Relaxed structures from a DFT study of the etch step (*Si)GeH2F + HCl(g) → *SiH + GeH2ClF(g) (HCl breaking the last Ge-Si back bond) on Si(111), with one H on each top Si atom

They can include metastable forms, forms that only their symmetry keeps from distorting, and reference structures, such as a clean host or a free molecule. Many lattices were held, and may come from another functional. Learned potentials proposed many of the starting structures, and made any amorphous part.

A slab (1 Cl, 1 F, 1 Ge, 20 H and 54 Si atoms), relaxed in r2SCAN+rVV10 with the first 27 atoms held:
77
Lattice="11.531 0 0 -5.7655 9.9861 0 0 0 27.5" pbc="T T F"
H 1.922 1.11 6
H 5.765 1.11 6
H 9.609 1.11 6
H 0 4.438 6
H 3.844 4.438 6
H 7.687 4.438 6
H -1.922 7.767 6
H 1.922 7.767 6
H 5.766 7.767 6
Si 1.922 1.11 7.496
Si 5.765 1.11 7.496
Si 9.609 1.11 7.496
Si 0 4.438 7.496
Si 3.844 4.438 7.496
Si 7.687 4.438 7.496
Si -1.922 7.767 7.496
Si 1.922 7.767 7.496
Si 5.766 7.767 7.496
Si 0 0 8.28
Si 3.844 0 8.28
Si 7.687 0 8.28
Si -1.922 3.329 8.28
Si 1.922 3.329 8.28
Si 5.766 3.329 8.28
Si -3.844 6.657 8.28
Si 0 6.657 8.28
Si 3.844 6.657 8.28
Si 3.844 -0.001 10.626
Si 7.689 0.003 10.628
Si 1.925 3.328 10.63
Si 5.768 3.327 10.631
Si 9.607 3.326 10.628
Si -3.842 6.656 10.627
Si 0.004 6.654 10.625
Si 3.847 6.655 10.63
Si -5.762 9.985 10.624
Si 0.001 2.217 11.408
Si 3.847 2.216 11.417
Si 7.687 2.219 11.428
Si -1.919 5.547 11.404
Si 1.926 5.547 11.421
Si 5.77 5.546 11.418
Si -3.841 8.874 11.412
Si 0.002 8.874 11.401
Si 3.846 8.877 11.407
Si -1.926 5.546 13.748
Si -0.008 8.884 13.745
Si 0.001 2.214 13.755
Si 3.848 2.213 13.77
Si 7.684 2.222 13.784
Si 1.912 5.546 13.778
Si 5.773 5.545 13.772
Si -3.838 8.874 13.763
Si 3.855 8.883 13.755
Si 1.92 1.107 14.524
Si 5.767 1.101 14.543
Si 9.612 1.111 14.527
Si -0.013 4.429 14.52
Si 3.841 4.439 14.522
Si 7.697 4.442 14.545
Si -1.915 7.76 14.519
Si 1.922 7.782 14.492
Si 5.769 7.767 14.524
H 5.76 1.042 16.032
H 1.912 1.104 16.019
H 9.627 1.101 16.021
H -0.029 4.412 16.012
H 7.741 4.474 16.033
H -1.904 7.759 16.014
H 1.936 7.836 15.995
H 5.766 7.779 16.019
Ge 4.016 4.329 16.899
F 5.548 3.469 17.1
H 1.287 6.946 17.417
H 2.996 3.451 17.622
H 4.236 5.658 17.624
Cl 1.03 6.081 18.335

A slab (1 Cl, 1 F, 1 Ge, 20 H and 54 Si atoms), relaxed in r2SCAN+rVV10 with the first 27 atoms held:
77
Lattice="11.531 0 0 -5.7655 9.9861 0 0 0 27.5" pbc="T T F"
H 1.922 1.11 6
H 5.765 1.11 6
H 9.609 1.11 6
H 0 4.438 6
H 3.844 4.438 6
H 7.687 4.438 6
H -1.922 7.767 6
H 1.922 7.767 6
H 5.766 7.767 6
Si 1.922 1.11 7.496
Si 5.765 1.11 7.496
Si 9.609 1.11 7.496
Si 0 4.438 7.496
Si 3.844 4.438 7.496
Si 7.687 4.438 7.496
Si -1.922 7.767 7.496
Si 1.922 7.767 7.496
Si 5.766 7.767 7.496
Si 0 0 8.28
Si 3.844 0 8.28
Si 7.687 0 8.28
Si -1.922 3.329 8.28
Si 1.922 3.329 8.28
Si 5.766 3.329 8.28
Si -3.844 6.657 8.28
Si 0 6.657 8.28
Si 3.844 6.657 8.28
Si 3.842 0.002 10.626
Si 7.687 0 10.627
Si 11.53 -0.001 10.627
Si -1.922 3.329 10.627
Si 1.921 3.329 10.628
Si 5.766 3.332 10.63
Si 0.001 6.657 10.627
Si 3.846 6.655 10.63
Si 7.685 6.656 10.629
Si 0 2.218 11.412
Si 3.844 2.22 11.412
Si 7.688 2.218 11.41
Si -1.921 5.548 11.41
Si 1.924 5.548 11.414
Si 5.766 5.547 11.429
Si -3.844 8.876 11.41
Si -0.002 8.878 11.406
Si 3.843 8.875 11.414
Si 0 2.218 13.763
Si 3.844 2.222 13.762
Si 7.69 2.219 13.758
Si -1.921 5.546 13.758
Si 1.924 5.548 13.765
Si 5.77 5.547 13.788
Si -3.844 8.875 13.759
Si -0.005 8.879 13.753
Si 3.844 8.874 13.765
Si 1.924 1.108 14.519
Si 5.767 1.111 14.518
Si 9.61 1.107 14.521
Si 0.001 4.439 14.521
Si 3.842 4.437 14.534
Si 7.698 4.432 14.53
Si -1.922 7.765 14.519
Si 1.914 7.771 14.516
Si 5.768 7.771 14.532
H 1.924 1.106 16.016
H 5.768 1.107 16.014
H 9.608 1.109 16.017
H 0 4.439 16.018
H 3.824 4.421 16.028
H 7.731 4.413 16.021
H -1.919 7.767 16.015
H 1.888 7.784 16.009
H 5.776 7.8 16.025
F 6.027 5.491 17.652
Cl 3.465 7.067 18.379
Ge 5.102 5.889 19.063
H 4.578 4.579 19.626
H 5.998 6.74 19.946

A slab (1 Cl, 1 F, 1 Ge, 20 H and 54 Si atoms), relaxed in r2SCAN+rVV10 with the first 27 atoms held:
77
Lattice="11.531 0 0 -5.7655 9.9861 0 0 0 27.5" pbc="T T F"
H 1.922 1.11 6
H 5.765 1.11 6
H 9.609 1.11 6
H 0 4.438 6
H 3.844 4.438 6
H 7.687 4.438 6
H -1.922 7.767 6
H 1.922 7.767 6
H 5.766 7.767 6
Si 1.922 1.11 7.496
Si 5.765 1.11 7.496
Si 9.609 1.11 7.496
Si 0 4.438 7.496
Si 3.844 4.438 7.496
Si 7.687 4.438 7.496
Si -1.922 7.767 7.496
Si 1.922 7.767 7.496
Si 5.766 7.767 7.496
Si 0 0 8.28
Si 3.844 0 8.28
Si 7.687 0 8.28
Si -1.922 3.329 8.28
Si 1.922 3.329 8.28
Si 5.766 3.329 8.28
Si -3.844 6.657 8.28
Si 0 6.657 8.28
Si 3.844 6.657 8.28
Si 0.002 0 10.625
Si -1.922 3.328 10.628
Si 1.922 3.328 10.629
Si 5.767 3.326 10.628
Si -3.842 6.659 10.625
Si -0.001 6.656 10.629
Si 3.841 6.656 10.629
Si -1.92 9.983 10.627
Si 1.922 9.985 10.628
Si 0.001 2.217 11.411
Si 3.845 2.215 11.41
Si 7.689 2.217 11.415
Si -1.924 5.547 11.413
Si 1.92 5.546 11.421
Si 5.768 5.548 11.404
Si -3.843 8.877 11.412
Si 0.002 8.874 11.416
Si 3.846 8.876 11.409
Si 0.001 2.219 13.76
Si 3.847 2.204 13.761
Si 7.689 2.215 13.767
Si -1.922 5.549 13.762
Si 1.91 5.552 13.777
Si 5.778 5.555 13.752
Si -3.837 8.879 13.762
Si 0.001 8.869 13.767
Si 3.845 8.878 13.757
Si 1.919 1.11 14.531
Si 5.771 1.1 14.53
Si 9.614 1.108 14.524
Si -0.011 4.431 14.534
Si 3.851 4.435 14.485
Si 7.69 4.436 14.524
Si -1.922 7.764 14.532
Si 1.93 7.773 14.533
Si 5.768 7.773 14.52
H 1.927 1.112 16.025
H 5.771 1.093 16.024
H 9.616 1.104 16.019
H -0.053 4.415 16.021
H 7.674 4.445 16.02
H -1.926 7.766 16.025
H 1.943 7.787 16.025
H 5.77 7.768 16.015
Ge 3.894 4.458 16.861
F 2.225 4.063 17.365
H 4.726 3.372 17.544
H 4.133 5.82 17.516
H 1.153 5.341 17.965
Cl 0.447 6.367 18.332

A slab (1 Cl, 1 F, 1 Ge, 20 H and 54 Si atoms), relaxed in r2SCAN+rVV10 with the first 27 atoms held:
77
Lattice="11.531 0 0 -5.7655 9.9861 0 0 0 27.5" pbc="T T F"
H 1.922 1.11 6
H 5.765 1.11 6
H 9.609 1.11 6
H 0 4.438 6
H 3.844 4.438 6
H 7.687 4.438 6
H -1.922 7.767 6
H 1.922 7.767 6
H 5.766 7.767 6
Si 1.922 1.11 7.496
Si 5.765 1.11 7.496
Si 9.609 1.11 7.496
Si 0 4.438 7.496
Si 3.844 4.438 7.496
Si 7.687 4.438 7.496
Si -1.922 7.767 7.496
Si 1.922 7.767 7.496
Si 5.766 7.767 7.496
Si 0 0 8.28
Si 3.844 0 8.28
Si 7.687 0 8.28
Si -1.922 3.329 8.28
Si 1.922 3.329 8.28
Si 5.766 3.329 8.28
Si -3.844 6.657 8.28
Si 0 6.657 8.28
Si 3.844 6.657 8.28
Si 3.845 0.001 10.628
Si 7.688 0.002 10.628
Si 1.925 3.328 10.629
Si 5.767 3.328 10.631
Si 9.607 3.327 10.628
Si -3.844 6.657 10.627
Si -0.001 6.66 10.626
Si 3.845 6.657 10.629
Si -5.763 9.983 10.624
Si 0.001 2.216 11.404
Si 3.847 2.218 11.421
Si 7.687 2.219 11.424
Si -1.922 5.547 11.407
Si 1.92 5.548 11.41
Si 5.768 5.547 11.418
Si -3.841 8.876 11.412
Si 0.002 8.878 11.412
Si 3.846 8.877 11.408
Si 0 2.204 13.751
Si 3.848 2.217 13.776
Si 7.683 2.221 13.778
Si -1.934 5.55 13.755
Si 1.917 5.559 13.762
Si 5.77 5.55 13.771
Si -3.838 8.874 13.761
Si 0 8.883 13.761
Si 3.848 8.878 13.755
Si 1.922 1.107 14.526
Si 5.767 1.106 14.548
Si 9.608 1.108 14.525
Si -0.009 4.428 14.487
Si 3.837 4.446 14.517
Si 7.689 4.438 14.545
Si -1.916 7.766 14.525
Si 1.925 7.779 14.521
Si 5.768 7.772 14.525
H 1.908 1.103 16.02
H 5.766 1.079 16.039
H 9.625 1.103 16.019
H -0.025 4.379 15.989
H 7.715 4.457 16.036
H -1.917 7.76 16.019
H 1.939 7.784 16.014
H 5.768 7.781 16.019
Ge 3.883 4.448 16.901
F 5.362 3.56 17.27
H 0.155 5.523 17.328
H 2.77 3.652 17.587
H 4.073 5.815 17.559
Cl 0.553 6.285 18.286

A slab (1 Cl, 1 F, 1 Ge, 20 H and 54 Si atoms), relaxed in r2SCAN+rVV10 with the first 27 atoms held:
77
Lattice="11.531 0 0 -5.7655 9.9861 0 0 0 27.5" pbc="T T F"
H 1.922 1.11 6
H 5.765 1.11 6
H 9.609 1.11 6
H 0 4.438 6
H 3.844 4.438 6
H 7.687 4.438 6
H -1.922 7.767 6
H 1.922 7.767 6
H 5.766 7.767 6
Si 1.922 1.11 7.496
Si 5.765 1.11 7.496
Si 9.609 1.11 7.496
Si 0 4.438 7.496
Si 3.844 4.438 7.496
Si 7.687 4.438 7.496
Si -1.922 7.767 7.496
Si 1.922 7.767 7.496
Si 5.766 7.767 7.496
Si 0 0 8.28
Si 3.844 0 8.28
Si 7.687 0 8.28
Si -1.922 3.329 8.28
Si 1.922 3.329 8.28
Si 5.766 3.329 8.28
Si -3.844 6.657 8.28
Si 0 6.657 8.28
Si 3.844 6.657 8.28
Si 3.845 0 10.627
Si 7.688 0.003 10.628
Si 1.925 3.327 10.63
Si 5.767 3.328 10.63
Si 9.607 3.326 10.628
Si -3.843 6.657 10.626
Si 0.003 6.657 10.627
Si 3.845 6.656 10.63
Si -5.763 9.983 10.624
Si 0.001 2.216 11.405
Si 3.847 2.217 11.418
Si 7.687 2.219 11.425
Si -1.92 5.547 11.405
Si 1.923 5.546 11.418
Si 5.769 5.547 11.417
Si -3.841 8.876 11.413
Si 0.002 8.876 11.409
Si 3.845 8.877 11.409
Si 0.001 2.204 13.752
Si 3.85 2.214 13.772
Si 7.684 2.221 13.78
Si -1.932 5.55 13.752
Si 5.773 5.549 13.769
Si 1.921 5.555 13.775
Si -3.838 8.872 13.763
Si 0.002 8.881 13.756
Si 3.848 8.878 13.757
Si 1.924 1.106 14.525
Si 5.769 1.102 14.546
Si 9.61 1.107 14.526
Si -0.01 4.427 14.491
Si 3.845 4.439 14.521
Si 7.693 4.439 14.543
Si -1.912 7.765 14.523
Si 1.926 7.779 14.525
Si 5.768 7.77 14.525
H 1.911 1.103 16.019
H 5.765 1.067 16.035
H 9.627 1.104 16.021
H -0.039 4.379 15.993
H 7.724 4.464 16.034
H -1.911 7.758 16.018
H 1.936 7.791 16.017
H 5.767 7.778 16.02
Ge 3.968 4.38 16.903
F 5.455 3.472 17.19
H 0.306 5.439 17.366
H 2.88 3.566 17.607
H 4.2 5.723 17.596
Cl 0.81 6.152 18.312
